Relaxed surfaces of PdSi (Pnma)

Miller indices refer to the conventional cell with roughly a = 5.6 Å, b = 3.4 Å, c = 6.2 Å. A slab's termination, or an adsorbate's site, needn't be the most stable one. Unless it was free, the lattice is the bulk crystal's, which may come from another functional.

A (010) slab (12 Pd and 12 Si atoms), relaxed in r2SCAN:
24
Lattice="5.582 0 0 0 6.1317 0 0 0 22.9071" pbc="T T F"
Si 0.981 3.394 7.271
Si 3.772 5.804 7.271
Pd 0.053 1.159 7.352
Pd 2.844 1.907 7.352
Si 1.797 0.421 8.843
Si 4.588 2.645 8.843
Pd 2.775 4.258 8.912
Pd 5.566 4.939 8.912
Pd 0.024 1.182 10.607
Pd 2.815 1.884 10.607
Si 0.983 3.493 10.601
Si 3.774 5.705 10.601
Si 1.808 0.427 12.306
Si 4.599 2.639 12.306
Pd 2.767 4.248 12.3
Pd 5.558 4.949 12.3
Pd 0.016 1.192 13.995
Pd 2.807 1.874 13.995
Si 0.994 3.487 14.064
Si 3.785 5.711 14.064
Si 1.81 0.328 15.636
Si 4.601 2.738 15.636
Pd 2.738 4.225 15.555
Pd 5.529 4.973 15.555

A (010) slab with O added as an adsorbate (1 O, 24 Pd and 24 Si atoms), relaxed in r2SCAN with the first 24 atoms held:
49
Lattice="5.582 6.1317 0 -5.582 6.1317 0 0 0 22.9071" pbc="T T F"
Si 0.981 3.394 6.021
Si -1.81 5.804 6.021
Si 3.772 5.804 6.021
Si 0.981 9.525 6.021
Pd 0.053 1.159 6.102
Pd 0.053 7.291 6.102
Pd -2.738 8.038 6.102
Pd 2.844 8.038 6.102
Si -0.994 2.645 7.593
Si -3.785 6.553 7.593
Si 1.797 6.553 7.593
Si -0.994 8.777 7.593
Pd -2.807 4.258 7.662
Pd 2.775 4.258 7.662
Pd -0.016 4.939 7.662
Pd -0.016 11.071 7.662
Pd 0.024 1.182 9.357
Si 0.983 3.493 9.351
Si -1.808 5.705 9.351
Si 3.774 5.705 9.351
Pd 0.024 7.314 9.357
Pd -2.767 8.015 9.357
Pd 2.815 8.015 9.357
Si 0.983 9.624 9.351
Si -1.014 2.689 10.986
Pd -0.011 11.042 11.04
Pd -2.824 4.249 11.089
Pd 2.775 4.243 11.055
Pd -0.022 4.965 11.052
Si -3.723 6.562 11.087
Si 1.829 6.592 11.121
Si -1.002 8.754 11.067
Pd 0.005 1.189 12.513
Pd 0.025 7.327 12.735
Si 0.992 3.498 12.769
Si 3.786 5.725 12.777
Si 1.059 9.606 12.85
Si -1.818 5.707 12.856
Pd -2.831 7.949 12.939
Pd 2.879 8.027 12.879
Pd -0.042 11.096 14.225
Pd 2.726 4.257 14.269
Pd -0.039 5.003 14.268
Si -0.847 2.741 14.437
Pd -2.816 4.273 14.405
Si 1.83 6.483 14.418
Si -0.997 8.893 14.35
Si -4.388 6.93 14.638
O 0.125 1.819 15.471

A (010) slab (24 Pd and 24 Si atoms), relaxed in r2SCAN with the first 24 atoms held:
48
Lattice="5.582 6.1317 0 -5.582 6.1317 0 0 0 22.9071" pbc="T T F"
Si 0.981 3.394 6.021
Si -1.81 5.804 6.021
Si 3.772 5.804 6.021
Si 0.981 9.525 6.021
Pd 0.053 1.159 6.102
Pd 0.053 7.291 6.102
Pd -2.738 8.038 6.102
Pd 2.844 8.038 6.102
Si -0.994 2.645 7.593
Si -3.785 6.553 7.593
Si 1.797 6.553 7.593
Si -0.994 8.777 7.593
Pd -2.807 4.258 7.662
Pd 2.775 4.258 7.662
Pd -0.016 4.939 7.662
Pd -0.016 11.071 7.662
Pd 0.024 1.182 9.357
Si 0.983 3.493 9.351
Si -1.808 5.705 9.351
Si 3.774 5.705 9.351
Pd 0.024 7.314 9.357
Pd -2.767 8.015 9.357
Pd 2.815 8.015 9.357
Si 0.983 9.624 9.351
Si -0.983 2.633 11.069
Pd -2.81 4.249 11.051
Pd 2.771 4.25 11.053
Pd -0.021 4.946 11.056
Si -3.771 6.563 11.069
Si 1.809 6.562 11.068
Si -0.984 8.765 11.069
Pd -0.019 11.078 11.054
Pd 0.022 1.188 12.757
Si 1 3.486 12.823
Si -1.793 5.707 12.821
Si 3.791 5.708 12.823
Pd 0.02 7.323 12.757
Pd -2.77 8.002 12.762
Pd 2.812 8.004 12.758
Si 1.002 9.62 12.822
Pd -2.838 4.226 14.319
Pd 2.745 4.223 14.314
Pd -0.047 4.972 14.311
Pd -0.047 11.098 14.314
Si -0.976 2.737 14.4
Si -3.769 6.455 14.405
Si 1.815 6.457 14.405
Si -0.975 8.866 14.403
